Relaxed structures: I41/amd ThCl4(001) on Pm-3m SrTiO3(100)

1 cell of ThCl4(001) on 5 of SrTiO3(100), with [100] along [012]; the film is strained by +2.6% and +2.6% in the plane and −2.4% along its normal. The learned potential PET-MAD placed the film on the substrate, for up to three pairs of terminations. DFT then relaxed up to 6 Å on each side of the interface, with the rest of the substrate held and the rest of the film rigid, and the same atoms of each slab alone.

The interface (40 Cl, 75 O, 25 Sr, 10 Th and 25 Ti atoms), relaxed in r2SCAN+rVV10:
175
Lattice="3.902 7.804 0 -7.804 3.902 0 0 0 50.4" pbc="T T F"
O -1.954 1.948 6.507
O -5.856 5.85 6.507
O -1.954 5.85 6.507
O 1.948 5.85 6.507
O -1.954 9.752 6.507
Sr -7.8 3.904 6.716
Sr -3.898 3.904 6.716
Sr 0.004 3.904 6.716
Sr -3.898 7.806 6.716
Sr 0.004 7.806 6.716
Ti -1.95 1.952 8.408
Ti -5.852 5.854 8.408
Ti -1.95 5.854 8.408
Ti 1.952 5.854 8.408
Ti -1.95 9.756 8.408
O -0.001 1.949 8.453
O -5.854 3.9 8.453
O -1.952 3.9 8.453
O 1.95 3.9 8.453
O -3.903 5.851 8.453
O -0.001 5.851 8.453
O -1.952 7.802 8.453
O 1.95 7.802 8.453
O -3.903 9.753 8.453
O -0.001 9.753 8.453
O -1.952 1.949 10.419
O -5.854 5.851 10.419
O -1.952 5.851 10.419
O 1.95 5.851 10.419
O -1.952 9.753 10.419
Sr -7.802 3.903 10.461
Sr -3.9 3.903 10.461
Sr 0.002 3.903 10.461
Sr -3.9 7.805 10.461
Sr 0.002 7.805 10.461
O -3.902 1.951 12.354
Ti -1.951 1.951 12.354
O 0 1.951 12.354
O -5.853 3.902 12.354
O -1.951 3.902 12.354
O 1.951 3.902 12.354
Ti -5.853 5.853 12.354
O -3.902 5.853 12.354
Ti -1.951 5.853 12.354
O 0 5.853 12.354
Ti 1.951 5.853 12.354
O -1.951 7.804 12.354
O 1.951 7.804 12.354
O -3.902 9.755 12.354
Ti -1.951 9.755 12.354
Sr 0 0 14.305
O -1.951 1.951 14.305
Sr -3.902 3.902 14.305
Sr 0 3.902 14.305
O -5.853 5.853 14.305
O -1.951 5.853 14.305
O 1.951 5.853 14.305
Sr -3.902 7.804 14.305
Sr 0 7.804 14.305
O -1.951 9.755 14.305
O -3.902 1.951 16.256
Ti -1.951 1.951 16.256
O 0 1.951 16.256
O -5.853 3.902 16.256
O -1.951 3.902 16.256
O 1.951 3.902 16.256
Ti -5.853 5.853 16.256
O -3.902 5.853 16.256
Ti -1.951 5.853 16.256
O 0 5.853 16.256
Ti 1.951 5.853 16.256
O -1.951 7.804 16.256
O 1.951 7.804 16.256
O -3.902 9.755 16.256
Ti -1.951 9.755 16.256
Sr 0 0 18.207
O -1.951 1.951 18.207
Sr -3.902 3.902 18.207
Sr 0 3.902 18.207
O -5.853 5.853 18.207
O -1.951 5.853 18.207
O 1.951 5.853 18.207
Sr -3.902 7.804 18.207
Sr 0 7.804 18.207
O -1.951 9.755 18.207
O 0.002 1.949 20.128
O -1.949 3.909 20.124
Ti 1.934 5.842 20.124
O 0.013 5.863 20.119
O -5.838 7.808 20.122
O -1.956 7.811 20.148
Ti -1.964 9.742 20.11
Ti -1.961 1.947 20.168
O -5.839 3.903 20.17
Ti -5.868 5.846 20.171
Ti -1.962 5.839 20.165
O -3.894 5.855 20.19
O 1.956 7.803 20.188
O -3.898 9.771 20.16
O 0 9.75 20.157
Sr -0.017 0.049 22.128
O -1.906 2.034 22.104
Sr -3.873 3.89 22.131
Sr -0.021 3.883 22.106
O -1.859 5.832 22.106
O 1.91 5.784 22.105
O -5.908 5.914 22.114
Sr -3.963 7.766 22.132
Sr -0.022 7.756 22.133
O -1.941 9.738 22.083
O -3.908 1.982 23.944
O -5.862 3.89 23.934
O -3.886 5.846 23.86
O 1.957 7.833 23.85
Ti -2.006 9.694 23.884
O -3.879 9.757 23.924
Ti 2 5.885 23.959
O -1.93 7.816 23.953
Ti -2.099 1.874 24.056
O 0.059 2.093 24.134
O -1.789 3.921 24.091
Ti -5.831 5.69 24.077
Ti -2.06 5.907 24.062
O 1.876 3.97 24.188
O 0.043 5.767 24.172
Th 0.021 3.906 25.699
Cl -1.927 1.996 26.46
Cl -2.02 5.759 26.454
Cl -5.784 5.881 26.466
Cl 1.987 6.088 26.491
Cl -3.425 8.721 28.442
Cl -0.211 7.699 28.515
Cl 0.339 4.053 28.676
Cl -0.556 0.496 29.324
Th 2.006 6.139 29.296
Cl -3.021 5.645 30.114
Cl -4.686 2.817 30.152
Th -1.883 8.103 30.733
Cl 0.412 6.756 31.516
Cl -4.333 9.141 31.507
Cl -1.432 2.967 31.966
Cl -6.262 5.407 31.964
Th -3.847 4.187 32.542
Cl -2.632 6.606 33.117
Cl -1.171 9.579 33.118
Cl 1.268 4.656 33.792
Cl 2.738 7.624 33.791
Th 0.053 2.236 34.368
Cl -2.361 3.458 34.944
Cl -5.334 4.918 34.944
Cl -0.409 7.357 35.618
Cl -3.383 8.82 35.619
Th 2.006 6.138 36.195
Cl -0.681 0.753 36.77
Cl 0.78 3.726 36.772
Cl -4.585 2.705 37.446
Cl -3.115 5.673 37.445
Th -1.898 8.089 38.022
Cl 0.519 6.869 38.598
Cl -4.312 9.311 38.597
Cl -1.45 2.992 39.243
Cl -6.243 5.385 39.239
Th -3.85 4.187 39.866
Cl -2.644 6.629 40.463
Cl -1.176 9.552 40.458
Cl 1.237 4.565 40.781
Cl 2.787 7.701 40.78
Th 0.051 2.235 41.636
Cl -2.371 3.457 42.263
Cl -5.327 4.921 42.265
Th 2.001 6.138 42.928
Cl -0.216 7.25 43.541
Cl -3.59 8.945 43.594
Cl -0.72 0.717 43.925
Cl 0.806 3.758 43.923

The strained slab of I41/amd ThCl4(001) alone (40 Cl and 10 Th atoms), relaxed in r2SCAN+rVV10:
50
Lattice="3.902 7.804 0 -7.804 3.902 0 0 0 30.72" pbc="T T F"
Cl 1.23 4.615 6.729
Cl 2.759 7.676 6.728
Cl -2.183 3.358 7.118
Cl -5.53 5.035 7.085
Th 0.048 2.241 7.697
Cl -0.427 7.357 8.376
Cl -3.381 8.832 8.374
Th 1.999 6.144 8.984
Cl -0.717 0.674 9.86
Cl 0.825 3.804 9.86
Cl -4.589 2.725 10.189
Cl -3.119 5.659 10.189
Th -1.903 8.095 10.765
Cl 0.492 6.904 11.393
Cl -4.296 9.287 11.393
Cl -1.436 2.972 12.045
Cl -6.266 5.411 12.044
Th -3.851 4.192 12.621
Cl -2.636 6.611 13.197
Cl -1.175 9.584 13.198
Cl 1.264 4.66 13.872
Cl 2.734 7.629 13.871
Th 0.049 2.241 14.448
Cl -2.365 3.462 15.023
Cl -5.338 4.923 15.024
Cl -0.413 7.362 15.697
Cl -3.387 8.825 15.699
Th 2.002 6.143 16.275
Cl -0.685 0.758 16.85
Cl 0.776 3.731 16.851
Cl -4.589 2.709 17.525
Cl -3.119 5.678 17.524
Th -1.902 8.094 18.102
Cl 0.515 6.874 18.677
Cl -4.316 9.316 18.677
Cl -1.454 2.997 19.322
Cl -6.247 5.39 19.319
Th -3.854 4.192 19.946
Cl -2.648 6.634 20.543
Cl -1.18 9.557 20.538
Cl 1.233 4.57 20.861
Cl 2.783 7.706 20.859
Th 0.047 2.239 21.715
Cl -2.375 3.462 22.343
Cl -5.331 4.926 22.344
Th 1.997 6.142 23.008
Cl -0.22 7.255 23.62
Cl -3.594 8.95 23.674
Cl -0.724 0.722 24.004
Cl 0.801 3.763 24.002

The interface (40 Cl, 75 O, 25 Sr, 10 Th and 25 Ti atoms), relaxed in r2SCAN+rVV10:
175
Lattice="3.902 7.804 0 -7.804 3.902 0 0 0 50.4" pbc="T T F"
O -3.856 1.979 6.613
O 0.046 1.979 6.613
O -5.815 3.936 6.607
O -1.913 3.936 6.607
O -3.856 5.881 6.613
O 0.046 5.881 6.613
O -5.815 7.838 6.607
O -1.913 7.838 6.607
O 1.989 7.838 6.607
O -3.856 9.783 6.613
Ti -2.012 1.905 6.701
Ti -5.914 5.807 6.701
Ti -2.012 5.807 6.701
Ti 1.89 5.807 6.701
Ti -2.012 9.709 6.701
Sr -3.937 3.886 8.441
Sr -0.035 3.886 8.441
Sr -3.937 7.788 8.441
Sr -0.035 7.788 8.441
Sr 3.867 7.788 8.441
O -1.932 1.957 8.541
O -5.834 5.859 8.541
O -1.932 5.859 8.541
O 1.97 5.859 8.541
O -1.932 9.761 8.541
Ti -1.994 1.948 10.509
O -3.88 1.952 10.492
O 0.022 1.952 10.492
O -5.825 3.902 10.492
O -1.923 3.902 10.492
Ti -5.896 5.85 10.509
Ti -1.994 5.85 10.509
Ti 1.908 5.85 10.509
O -3.88 5.854 10.492
O 0.022 5.854 10.492
O -5.825 7.804 10.492
O -1.923 7.804 10.492
O 1.979 7.804 10.492
O -3.88 9.755 10.492
Ti -1.994 9.752 10.509
Sr 0 0 12.431
O -1.951 1.951 12.431
Sr -3.902 3.902 12.431
Sr 0 3.902 12.431
O -5.853 5.853 12.431
O -1.951 5.853 12.431
O 1.951 5.853 12.431
Sr -3.902 7.804 12.431
Sr 0 7.804 12.431
O -1.951 9.755 12.431
O -3.902 1.951 14.382
Ti -1.951 1.951 14.382
O 0 1.951 14.382
O -5.853 3.902 14.382
O -1.951 3.902 14.382
O 1.951 3.902 14.382
Ti -5.853 5.853 14.382
O -3.902 5.853 14.382
Ti -1.951 5.853 14.382
O 0 5.853 14.382
Ti 1.951 5.853 14.382
O -1.951 7.804 14.382
O 1.951 7.804 14.382
O -3.902 9.755 14.382
Ti -1.951 9.755 14.382
Sr 0 0 16.333
O -1.951 1.951 16.333
Sr -3.902 3.902 16.333
Sr 0 3.902 16.333
O -5.853 5.853 16.333
O -1.951 5.853 16.333
O 1.951 5.853 16.333
Sr -3.902 7.804 16.333
Sr 0 7.804 16.333
O -1.951 9.755 16.333
O -3.902 1.951 18.284
Ti -1.951 1.951 18.284
O 0 1.951 18.284
O -5.853 3.902 18.284
O -1.951 3.902 18.284
O 1.951 3.902 18.284
Ti -5.853 5.853 18.284
O -3.902 5.853 18.284
Ti -1.951 5.853 18.284
O 0 5.853 18.284
Ti 1.951 5.853 18.284
O -1.951 7.804 18.284
O 1.951 7.804 18.284
O -3.902 9.755 18.284
Ti -1.951 9.755 18.284
O -1.983 2.011 20.212
Sr -3.964 3.844 20.198
Sr 0.053 3.854 20.198
O 1.874 5.82 20.22
O -5.787 5.891 20.21
Sr -3.958 7.853 20.201
Sr 0.058 7.856 20.19
O -1.924 9.673 20.219
Sr -3.901 11.696 20.223
O -1.929 5.886 20.284
O 0.003 1.969 22.079
O -5.844 3.902 22.081
Ti -1.951 5.855 22.082
O 1.943 7.799 22.095
O -3.907 9.725 22.097
Ti -1.931 1.947 22.245
O 1.942 3.905 22.228
O -0.001 9.744 22.223
O -1.969 3.947 22.324
Ti 1.969 5.844 22.274
Ti -5.873 5.851 22.252
O -3.857 5.881 22.331
Ti -1.971 9.748 22.281
O -0.056 5.836 22.406
O -1.937 7.746 22.438
Sr -3.994 3.908 23.956
Sr 0.152 7.846 23.985
O -1.835 1.832 24.083
Sr -0.007 3.82 24.091
Sr -7.792 3.904 24.053
O -5.966 5.774 24.089
O 2.077 5.939 24.115
Sr -3.953 7.844 24.114
O -2.06 9.916 24.098
O -2.152 5.58 25.029
Cl -0.965 8.121 26.622
Cl -3.474 3.112 26.652
Cl 0.185 4.298 27.012
Cl -4.412 7.067 26.977
Th -2.165 5.599 27.094
Cl 2.165 8.313 28.271
Cl -2.692 10.711 28.274
Th -0.259 9.518 29.046
Cl -2.995 4.087 29.605
Cl -1.384 7.126 29.594
Cl 0.972 2.175 30.053
Cl 2.414 5.144 30.057
Th 3.644 7.561 30.65
Cl 1.278 8.768 31.341
Cl -1.788 10.259 31.339
Cl -0.729 4.862 31.907
Cl -3.682 6.363 31.905
Th 1.697 3.661 32.483
Cl 0.503 1.234 33.059
Cl 2.903 6.084 33.058
Cl -3.406 3.188 33.733
Cl -0.997 8.034 33.733
Th -2.204 5.611 34.31
Cl 0.222 4.413 34.885
Cl -4.63 6.813 34.886
Cl 2.171 8.314 35.559
Cl -2.679 10.715 35.56
Th -0.254 9.514 36.136
Cl -2.95 4.133 36.711
Cl -1.448 7.087 36.713
Cl 0.954 2.182 37.387
Cl 2.447 5.139 37.386
Th 3.649 7.562 37.963
Cl 1.223 8.764 38.539
Cl -1.729 10.265 38.538
Cl -0.697 4.862 39.184
Cl -3.711 6.366 39.181
Th 1.698 3.659 39.807
Cl 0.484 1.214 40.399
Cl 2.928 6.089 40.404
Cl -3.375 3.273 40.721
Cl -1.051 7.955 40.722
Th -2.204 5.609 41.577
Cl 0.227 4.404 42.204
Cl -4.632 6.82 42.206
Th -0.252 9.51 42.869
Cl 1.969 8.405 43.482
Cl -2.455 10.624 43.535
Cl -2.955 4.081 43.866
Cl -1.438 7.126 43.864
